Relaxed structures: Nb2AgF12

Sheets with different numbers of (001) layers were taken from layered Nb2AgF12, stacked as in the bulk. Indices refer to the conventional cell of the ordered crystal (P-1). Each sheet stands free in vacuum, and its atoms and in-plane lattice relaxed.

Nb2AgF12 (P-1), relaxed in r2SCAN+D3(BJ):
{"group": "P-1", "cell": {"a": 5.035, "b": 5.464, "c": 8.89, "alpha": 76.39, "beta": 88.06, "gamma": 64.88}, "sites": [["Ag", "1a", 0, 0, 0], ["F", "2i", 0.1663, 0.2494, 0.2725], ["F", "2i", 0.1827, 0.2807, 0.6247], ["F", "2i", 0.1972, 0.2757, 0.9233], ["F", "2i", 0.2816, 0.7392, 0.8657], ["F", "2i", 0.2927, 0.748, 0.5482], ["F", "2i", 0.3586, 0.6906, 0.2236], ["Nb", "2i", 0.2311, 0.5238, 0.7223]]}

Nb2AgF12 (P-1), relaxed in rVV10:
{"group": "P-1", "cell": {"a": 5.07, "b": 5.513, "c": 8.995, "alpha": 76.02, "beta": 87.85, "gamma": 64.49}, "sites": [["Ag", "1a", 0, 0, 0], ["F", "2i", 0.1701, 0.2492, 0.274], ["F", "2i", 0.1852, 0.28, 0.6242], ["F", "2i", 0.2032, 0.2751, 0.9251], ["F", "2i", 0.2856, 0.7398, 0.8634], ["F", "2i", 0.2896, 0.7526, 0.5464], ["F", "2i", 0.3527, 0.6941, 0.2276], ["Nb", "2i", 0.2319, 0.5242, 0.7214]]}

A sheet of Nb2AgF12 (P-1), 1 layer, relaxed in r2SCAN+D3(BJ):
15
Lattice="5.0062 0.0324 0 -2.3101 4.955 0 0 0 20.8955" pbc="T T F"
F 0.76 2.223 6.554
F -0.863 4.338 7.191
F 3.532 1.825 8.091
Nb -0.014 2.949 8.054
F 1.559 3.919 8.506
F 0.789 1.585 9.304
F -0.715 3.746 9.778
Ag 0 0 10.448
F 3.411 1.242 11.117
F 1.907 3.402 11.592
F 1.137 1.068 12.389
Nb 2.71 2.039 12.842
F -0.836 3.163 12.804
F 3.559 0.65 13.705
F 1.936 2.765 14.341

A sheet of Nb2AgF12 (P-1), 1 layer, relaxed in rVV10:
15
Lattice="5.0565 -0.0641 0 -2.4292 5.0045 0 0 0 20.8955" pbc="T T F"
F 0.63 2.22 6.492
F -0.951 4.412 7.122
Nb -0.111 3.004 8.007
F 3.438 1.811 8.078
F 1.5 3.983 8.412
F 0.727 1.633 9.268
F -0.767 3.826 9.768
Ag 0 0 10.448
F 3.394 1.114 11.128
F 1.901 3.307 11.628
F 1.127 0.958 12.484
F -0.81 3.13 12.817
Nb 2.738 1.937 12.889
F 3.579 0.528 13.774
F 1.997 2.721 14.403

A sheet of Nb2AgF12 (P-1), 2 layers, relaxed in r2SCAN+D3(BJ):
30
Lattice="5.0158 -0.0124 0 -2.3596 4.9426 0 0 0 29.5991" pbc="T T F"
F 0.676 2.213 6.533
F -0.916 4.348 7.18
Nb -0.077 2.951 8.038
F 3.464 1.802 8.09
F 1.508 3.91 8.481
F 0.731 1.582 9.28
F -0.756 3.75 9.772
Ag 2.648 4.923 10.45
F 3.398 1.17 11.127
F 1.915 3.335 11.626
F 1.134 1.013 12.4
F -0.825 3.107 12.817
Nb 2.718 1.961 12.863
F 3.556 0.549 13.705
F 1.941 2.689 14.365
F 1.053 0.009 15.234
F -0.562 2.149 15.895
Nb 0.276 0.737 16.736
F 1.459 4.534 16.782
F 1.859 1.685 17.199
F -1.281 4.305 17.973
F -0.405 1.528 18.472
Ag 3.001 2.705 19.149
F 1.39 3.891 19.827
F 2.262 1.115 20.319
F -0.874 3.731 21.118
F 4.545 0.883 21.509
Nb 0.711 4.69 21.561
F 1.55 3.292 22.419
F 2.317 0.484 23.066

A sheet of Nb2AgF12 (P-1), 2 layers, relaxed in rVV10:
30
Lattice="5.061 -0.0321 0 -2.4001 4.9847 0 0 0 29.5991" pbc="T T F"
F 0.657 2.237 6.459
F -0.941 4.411 7.115
F 3.466 1.827 8.034
Nb -0.092 2.996 7.982
F 1.513 3.978 8.402
F 0.744 1.616 9.232
F -0.757 3.794 9.752
Ag 5.049 -0.032 10.422
F 3.391 1.16 11.091
F 1.897 3.341 11.618
F 1.121 0.984 12.423
F -0.83 3.117 12.813
Nb 2.728 1.954 12.861
F 3.572 0.523 13.716
F 1.956 2.708 14.38
F 1.054 -0.004 15.219
F -0.562 2.181 15.883
Nb 0.282 0.75 16.738
F 1.44 4.572 16.786
F 1.889 1.72 17.176
F -1.287 4.348 17.981
F -0.381 1.544 18.508
Ag 3.022 2.704 19.177
F 1.367 3.895 19.847
F 2.266 1.088 20.368
F -0.904 3.711 21.197
F 4.605 0.845 21.565
Nb 0.702 4.693 21.617
F 1.55 3.277 22.484
F 2.353 0.467 23.14
